Relaxed structures: 4H SiC(10-10) on R-3 CaSnF6(01-12)

2 cells of SiC(10-10) on 2 of CaSnF6(01-12), with [1-210] along [01-1-1]; the film is strained by +2.9% and −4.2% in the plane and +0.7% along its normal. The learned potential PET-MAD placed the film on the substrate, for up to three pairs of terminations. DFT then relaxed up to 6 Å on each side of the interface, with the rest of the substrate held and the rest of the film rigid, and the same atoms of each slab alone.

The interface (56 C, 10 Ca, 60 F, 56 Si and 10 Sn atoms), relaxed in r2SCAN+rVV10:
192
Lattice="0 5.8886 0 -10.3526 0 0 0 0 51.84" pbc="T T F"
F -6.839 5.85 6.725
F -1.663 5.85 6.725
F -8.59 3.859 7.843
F -3.414 3.859 7.843
F -9.321 0.696 7.906
F -4.145 0.696 7.906
Sn -7.704 5.557 8.413
Sn -2.528 5.557 8.413
Ca -10.288 2.577 8.53
Ca -5.112 2.577 8.53
F -6.169 4.454 9.035
F -0.992 4.454 9.035
F -6.913 1.381 9.069
F -1.737 1.381 9.069
F -8.467 5.275 10.224
F -3.291 5.275 10.224
F -9.539 2.3 10.581
F -4.363 2.3 10.581
F -5.976 0.304 11.763
F -0.799 0.304 11.763
F -6.762 3.021 11.771
F -1.585 3.021 11.771
Sn -5.176 2.008 12.356
Sn 0 2.008 12.356
Ca -7.764 4.952 12.356
Ca -2.588 4.952 12.356
F -8.758 0.998 12.946
F -3.581 0.998 12.946
F -9.552 3.715 12.951
F -4.375 3.715 12.951
F -5.97 1.703 14.141
F -0.794 1.703 14.141
F -6.971 4.588 14.433
F -1.794 4.588 14.433
F -8.566 2.576 15.623
F -3.389 2.576 15.623
F -9.36 5.292 15.629
F -4.183 5.292 15.629
Ca -5.176 1.338 16.219
Ca 0 1.338 16.219
Sn -7.764 4.283 16.219
Sn -2.588 4.283 16.219
F -6.963 0.101 16.814
F -1.787 0.101 16.814
F -6.169 3.274 16.808
F -0.993 3.274 16.808
F -8.558 3.978 18.004
F -3.382 3.978 18.004
F -9.559 0.974 18.296
F -4.382 0.974 18.296
F -6.771 1.678 19.492
F -1.595 1.678 19.492
F -5.978 4.851 19.486
F -0.801 4.851 19.486
Sn -5.176 0.669 20.081
Sn 0 0.669 20.081
Ca -7.764 3.614 20.081
Ca -2.588 3.614 20.081
F -9.581 2.402 20.621
F -8.745 5.551 20.599
F -3.555 5.561 20.616
F -4.374 2.376 20.672
F -5.832 0.369 21.925
F -0.678 0.373 21.918
F -1.868 3.19 22.115
F -7.002 3.49 22.184
F -8.408 1.24 22.858
F -9.532 3.926 23.218
F -3.689 1.467 23.708
F -4.061 4.249 23.693
Sn -7.94 2.922 23.83
Sn -2.531 3.037 23.925
Ca -10.033 0.124 23.966
Ca -5.495 0.044 24.224
F -1.143 1.761 24.434
F -6.278 2.093 24.43
F -1.477 4.609 24.512
F -7.435 4.72 24.56
F -8.984 2.004 25.198
F -2.995 2.94 25.894
C -5.539 0.036 27.286
C -5.537 2.984 27.312
Si -3.807 2.976 27.425
Si -3.833 0.034 27.571
Si -6.31 1.531 28.04
Si -6.317 4.431 28.038
C -8.152 1.504 28.234
C -2.958 1.511 28.167
C -8.168 4.449 28.203
C -2.956 4.442 28.157
Si -1.108 1.501 28.389
Si -1.109 4.452 28.393
Si -8.776 0.03 29.027
Si -8.779 2.979 29.025
C -0.383 0.032 29.13
C -0.387 2.977 29.117
C -5.62 1.499 29.935
C -5.622 4.46 29.932
Si -3.74 1.506 30.003
Si -3.74 4.447 30.001
Si -6.283 0.034 30.849
Si -6.278 2.979 30.841
C -8.196 0.032 30.876
C -3.013 0.033 30.872
Si -1.102 0.031 30.932
C -8.193 2.978 30.873
C -3.007 2.977 30.869
Si -1.097 2.978 30.928
Si -8.832 1.506 31.776
C -0.427 1.504 31.81
Si -8.83 4.448 31.778
C -0.424 4.449 31.811
C -5.614 0.034 32.633
Si -3.691 0.033 32.646
C -5.614 2.978 32.633
Si -3.691 2.977 32.646
C -8.196 1.505 33.562
Si -6.279 1.505 33.552
C -3.019 1.505 33.564
Si -1.103 1.503 33.574
C -8.196 4.449 33.562
Si -6.279 4.45 33.552
C -3.019 4.45 33.564
Si -1.103 4.447 33.574
Si -8.866 0.033 34.481
C -0.437 0.032 34.493
Si -8.866 2.977 34.481
C -0.437 2.977 34.493
C -5.614 1.506 35.314
Si -3.691 1.505 35.327
Si -3.691 4.449 35.327
C -5.614 4.451 35.314
C -8.196 0.033 36.243
Si -6.279 0.033 36.233
C -3.019 0.033 36.245
C -8.196 2.977 36.243
Si -6.279 2.978 36.233
C -3.019 2.977 36.245
Si -1.103 0.031 36.255
Si -1.103 2.975 36.255
Si -8.866 1.505 37.162
C -0.437 1.504 37.174
Si -8.866 4.449 37.162
C -0.437 4.449 37.174
C -5.614 0.034 37.995
Si -3.691 0.033 38.008
C -5.614 2.978 37.995
Si -3.691 2.977 38.008
C -8.196 1.505 38.924
Si -6.279 1.505 38.914
C -3.019 1.505 38.926
Si -1.103 1.503 38.936
C -8.196 4.449 38.924
Si -6.279 4.45 38.914
C -3.019 4.45 38.926
Si -1.103 4.447 38.936
Si -8.866 0.033 39.843
Si -8.866 2.977 39.843
C -0.437 0.032 39.855
C -0.437 2.977 39.855
C -5.605 1.506 40.678
Si -3.662 1.506 40.697
Si -3.662 4.45 40.697
C -5.605 4.45 40.678
C -8.176 0.033 41.627
Si -6.268 0.034 41.566
C -3.017 0.033 41.593
Si -1.105 0.033 41.631
C -8.176 2.977 41.627
Si -6.268 2.978 41.566
C -3.017 2.978 41.593
Si -1.105 2.977 41.631
Si -8.918 1.506 42.481
C -0.43 1.505 42.528
Si -8.918 4.45 42.481
C -0.43 4.449 42.528
C -5.589 0.034 43.351
Si -3.626 0.035 43.438
C -5.589 2.978 43.351
Si -3.626 2.979 43.438
Si -6.272 1.506 44.157
C -2.97 1.507 44.193
Si -6.272 4.45 44.157
C -2.97 4.451 44.193
C -8.109 1.505 44.387
Si -1.163 1.507 44.417
C -8.109 4.449 44.387
Si -1.163 4.451 44.417
Si -9.001 0.033 44.99
Si -9.001 2.978 44.99
C -0.354 0.035 45.078
C -0.354 2.979 45.078

The strained slab of 4H SiC(10-10) alone (56 C and 56 Si atoms), relaxed in r2SCAN+rVV10:
112
Lattice="0 5.8886 0 -10.3526 0 0 0 0 30.72" pbc="T T F"
C -5.479 0.021 6.534
C -5.479 2.965 6.534
Si -3.768 0.02 6.609
Si -3.768 2.965 6.609
Si -6.294 1.493 7.202
C -2.872 1.493 7.216
Si -6.294 4.437 7.202
C -2.872 4.437 7.216
C -8.132 1.493 7.349
C -8.132 4.438 7.349
Si -1.032 1.493 7.495
Si -1.032 4.437 7.495
Si -8.742 0.021 8.157
C -0.341 0.021 8.247
Si -8.742 2.965 8.156
C -0.341 2.965 8.247
C -5.577 1.494 9.07
Si -3.695 1.493 9.105
C -5.577 4.438 9.07
Si -3.695 4.438 9.105
C -8.161 0.021 10.001
Si -6.247 0.021 9.972
C -2.964 0.021 9.976
Si -1.057 0.021 10.043
C -8.161 2.966 10.001
Si -6.247 2.966 9.972
C -2.964 2.965 9.976
Si -1.057 2.965 10.043
Si -8.799 1.494 10.9
C -0.392 1.493 10.928
Si -8.799 4.438 10.9
C -0.392 4.437 10.928
C -5.578 0.023 11.749
C -5.578 2.967 11.749
Si -3.655 0.021 11.762
Si -3.655 2.965 11.762
C -8.16 1.494 12.678
Si -6.243 1.494 12.668
C -2.983 1.494 12.681
Si -1.066 1.492 12.69
C -8.16 4.438 12.678
Si -6.243 4.438 12.668
C -2.983 4.438 12.681
Si -1.066 4.436 12.69
Si -8.83 0.021 13.597
C -0.401 0.021 13.609
Si -8.83 2.966 13.597
C -0.401 2.965 13.609
C -5.578 1.495 14.43
Si -3.655 1.493 14.443
C -5.578 4.439 14.43
Si -3.655 4.438 14.443
Si -6.243 0.022 15.349
Si -6.243 2.966 15.349
C -8.16 0.021 15.359
C -2.983 0.021 15.362
Si -1.066 0.019 15.371
C -8.16 2.966 15.359
C -2.983 2.966 15.362
Si -1.066 2.964 15.371
Si -8.83 1.494 16.278
C -0.401 1.493 16.29
Si -8.83 4.438 16.278
C -0.401 4.437 16.29
C -5.578 0.023 17.111
Si -3.655 0.021 17.124
C -5.578 2.967 17.111
Si -3.655 2.965 17.124
C -8.16 1.494 18.04
Si -6.243 1.494 18.03
C -2.983 1.494 18.042
C -8.16 4.438 18.04
Si -6.243 4.438 18.03
C -2.983 4.438 18.042
Si -1.066 1.492 18.052
Si -1.066 4.436 18.052
Si -8.83 0.021 18.959
C -0.401 0.021 18.971
Si -8.83 2.966 18.959
C -0.401 2.965 18.971
C -5.569 1.494 19.795
Si -3.626 1.494 19.813
C -5.569 4.439 19.795
Si -3.626 4.438 19.813
C -8.14 0.021 20.744
Si -6.232 0.022 20.682
C -2.98 0.022 20.71
Si -1.069 0.021 20.747
C -8.14 2.966 20.744
Si -6.232 2.966 20.682
C -2.98 2.966 20.71
Si -1.069 2.965 20.747
Si -8.882 1.494 21.598
C -0.394 1.493 21.644
Si -8.882 4.438 21.598
C -0.394 4.437 21.644
C -5.553 0.023 22.467
C -5.553 2.967 22.467
Si -3.59 0.023 22.554
Si -3.59 2.967 22.554
Si -6.236 1.494 23.273
C -2.934 1.495 23.309
Si -6.236 4.438 23.273
C -2.934 4.439 23.309
C -8.073 1.493 23.503
Si -1.127 1.495 23.534
C -8.073 4.438 23.503
Si -1.127 4.439 23.534
Si -8.965 0.022 24.106
Si -8.965 2.966 24.106
C -0.318 0.023 24.195
C -0.318 2.968 24.195
